Relaxed crystal structures

Y2ThC3 (P-3m1), relaxed in r2SCAN:
{"group": "P-3m1", "cell": {"a": 3.683, "c": 8.921}, "sites": [["Th", "1a", 0, 0, 0], ["Y", "2d", "1/3", "2/3", 0.6587], ["C", "2d", "1/3", "2/3", 0.1622], ["C", "1b", 0, 0, 0.5]]}

YC2 (C2/m), relaxed in r2SCAN:
{"group": "C2/m", "cell": {"a": 12.133, "b": 3.576, "c": 3.643, "beta": 85.96}, "sites": [["Y", "4i", 0.6498, 0, 0.2749], ["C", "4i", 0.0457, 0, 0.8907], ["C", "4i", 0.1558, 0, 0.7684]]}

YZrSi (P4/nmm), relaxed in r2SCAN:
{"group": "P4/nmm", "origin": 2, "cell": {"a": 4.183, "c": 7.839}, "sites": [["Y", "2c", 0.25, 0.25, 0.6512], ["Zr", "2a", 0.75, 0.25, 0], ["Si", "2c", 0.25, 0.25, 0.2565]]}

YZr2 (Cmcm), relaxed in r2SCAN:
{"group": "Cmcm", "cell": {"a": 3.338, "b": 17.835, "c": 5.286}, "sites": [["Y", "4c", 0, 0.4421, 0.25], ["Zr", "4c", 0, 0.1255, 0.25], ["Zr", "4c", 0, 0.7752, 0.25]]}

YZr2 (P6/mmm), relaxed in PBEsol:
{"group": "P6/mmm", "cell": {"a": 5.084, "c": 3.289}, "sites": [["Y", "1a", 0, 0, 0], ["Zr", "2d", "1/3", "2/3", 0.5]]}

YThZr (I4mm), relaxed in r2SCAN:
{"group": "I4mm", "cell": {"a": 3.407, "c": 15.051}, "sites": [["Y", "2a", 0, 0, 0], ["Th", "2a", 0, 0, 0.6814], ["Zr", "2a", 0, 0, 0.3391]]}

YSn2 (Cmmm), relaxed in r2SCAN:
{"group": "Cmmm", "cell": {"a": 16.367, "b": 4.38, "c": 4.412}, "sites": [["Y", "4g", 0.3552, 0, 0], ["Sn", "4h", 0.1885, 0, 0.5], ["Sn", "2c", 0.5, 0, 0.5], ["Sn", "2a", 0, 0, 0]]}
